Relaxed surfaces of LaPtAl (P-6m2)

Miller indices refer to the conventional cell with roughly a = 4.4 Å, c = 4.1 Å. A slab's termination, or an adsorbate's site, needn't be the most stable one. Unless it was free, the lattice is the bulk crystal's, which may come from another functional.

A (10-11) slab (6 Al, 6 La and 6 Pt atoms), relaxed in r2SCAN with the first 6 atoms held:
18
Lattice="4.4158 0 0 2.2079 5.6461 0 0 0 30.645" pbc="T T F"
Pt 4.416 1.13 13.447
La 2.208 3.521 13.916
Al 2.208 0.267 14.385
Pt 4.416 4.186 16.26
La 4.416 0.931 16.729
Al 2.208 3.323 17.198
Pt 2.208 0.739 8.279
La 4.416 2.985 8.308
Al 2.208 5.405 8.71
Pt 2.208 3.54 10.397
La 2.208 0.405 11.146
Al 4.416 2.842 11.547
Pt 2.208 1.529 19.048
La 4.416 3.882 19.497
Al 4.416 0.583 19.97
Pt 2.208 4.781 22.02
La 2.208 1.502 22.153
Al 4.416 3.967 22.825

A (0001) slab (4 Al, 4 La and 4 Pt atoms), relaxed in r2SCAN with the first 6 atoms held:
12
Lattice="4.4158 0 0 -2.2079 3.8242 0 0 0 30.1781" pbc="T T F"
Al 2.208 1.275 11.974
Pt 0 2.549 11.974
La 0 0 14.051
Al 2.208 1.275 16.127
Pt 0 2.549 16.127
La 0 0 18.204
Al 2.208 1.275 7.65
Pt 0 2.549 8.048
La 0 0 9.838
Al 2.208 1.275 20.232
Pt 0 2.549 20.611
La 0 0 22.162

A (10-12) slab (9 Al, 9 La and 9 Pt atoms), relaxed in r2SCAN with the first 13 atoms held:
27
Lattice="4.4158 0 0 0 8.7036 0 0 0 31.4575" pbc="T T F"
Al 0 0.733 12.079
La 0 3.965 12.687
Pt 0 7.196 13.295
Al 2.208 6.076 13.904
La 2.208 0.604 14.512
Pt 2.208 3.836 15.12
Al 0 2.715 15.729
La 0 5.947 16.337
Pt 0 0.475 16.945
Al 2.208 8.058 17.554
La 2.208 2.586 18.162
Pt 2.208 5.818 18.771
Al 0 4.698 19.379
Al 0 7.196 8.382
Pt 2.208 8.399 8.351
La 0 1.82 9.04
Pt 0 5.114 9.772
Al 2.208 4.039 10.122
La 2.208 7.237 10.896
Pt 2.208 1.758 11.237
La 0 8 19.919
Pt 0 2.529 20.743
Al 2.208 1.346 21.165
La 2.208 4.719 21.669
Pt 2.208 7.958 22.644
Al 0 6.74 23.034
La 0 1.101 23.409

A (11-22) slab (20 Al, 20 La and 20 Pt atoms), relaxed in r2SCAN with the first 30 atoms held:
60
Lattice="6.0624 0 0 0 15.2969 0 0 0 30.7678" pbc="T T F"
Al 4.269 2.549 12.358
La 1.238 3.824 12.358
Pt 4.269 5.099 12.358
Al 4.269 10.198 12.358
La 1.238 11.473 12.358
Pt 4.269 12.747 12.358
La 5.692 0 13.871
Pt 2.661 1.275 13.871
Al 2.661 6.374 13.871
La 5.692 7.648 13.871
Pt 2.661 8.923 13.871
Al 2.661 14.022 13.871
Al 1.053 2.549 15.384
La 4.084 3.824 15.384
Pt 1.053 5.099 15.384
Al 1.053 10.198 15.384
La 4.084 11.473 15.384
Pt 1.053 12.747 15.384
La 2.476 0 16.897
Pt 5.507 1.275 16.897
Al 5.507 6.374 16.897
La 2.476 7.648 16.897
Pt 5.507 8.923 16.897
Al 5.507 14.022 16.897
Al 3.898 2.549 18.409
La 0.867 3.824 18.409
Pt 3.898 5.099 18.409
Al 3.898 10.198 18.409
La 0.867 11.473 18.409
Pt 3.898 12.747 18.409
Al 2.871 13.876 7.863
La 5.945 15.272 7.956
Pt 3.077 1.01 8.22
Pt 1.179 12.721 9.202
Al 1.435 2.546 9.251
Al 1.379 10.24 9.34
La 4.437 3.827 9.429
La 4.435 11.464 9.441
Pt 1.423 4.96 9.73
Pt 5.765 1.315 10.642
Al 5.84 6.486 10.801
Pt 5.839 8.983 10.799
La 2.788 7.658 10.88
Al 5.903 14.031 10.89
La 2.825 15.287 10.908
La 5.379 7.658 19.888
Al 2.265 14.031 19.878
La 5.342 15.287 19.86
Al 2.327 6.486 19.967
Pt 2.329 8.983 19.969
Pt 2.403 1.315 20.126
Pt 0.682 4.96 21.037
La 3.731 3.827 21.338
La 3.733 11.464 21.326
Al 0.726 10.24 21.428
Al 0.67 2.546 21.517
Pt 0.926 12.721 21.566
Pt 5.091 1.01 22.547
La 2.222 15.272 22.812
Al 5.297 13.876 22.905

A (10-13) slab (10 Al, 10 La and 10 Pt atoms), relaxed in r2SCAN with the first 10 atoms held:
30
Lattice="4.4158 0 0 2.2079 12.2015 0 0 0 28.8758" pbc="T T F"
Al 2.208 11.925 12.16
Pt 2.208 9.528 13.028
La 4.416 2.828 13.245
Al 4.416 8.33 13.461
Pt 4.416 5.932 14.329
La 4.416 11.434 14.546
Al 2.208 4.734 14.763
Pt 2.208 2.337 15.631
La 2.208 7.838 15.848
Al 4.416 1.138 16.065
Al 2.208 10.21 8.208
Pt 4.416 11.407 8.391
La 4.416 1.235 9.321
Pt 2.208 7.963 9.331
Al 4.416 6.72 9.392
Pt 4.416 4.479 10.541
Al 2.208 3.322 10.697
La 4.416 9.852 10.685
Pt 2.208 0.881 11.446
La 2.208 6.377 11.923
La 4.416 4.301 17.085
Pt 2.208 10.983 17.077
Al 4.416 9.786 17.313
La 2.208 0.857 18.331
Pt 4.416 7.449 18.466
Al 2.208 6.098 18.603
La 2.208 9.211 19.477
Pt 2.208 3.829 19.795
Al 4.416 2.563 20.007
La 4.416 5.507 20.833
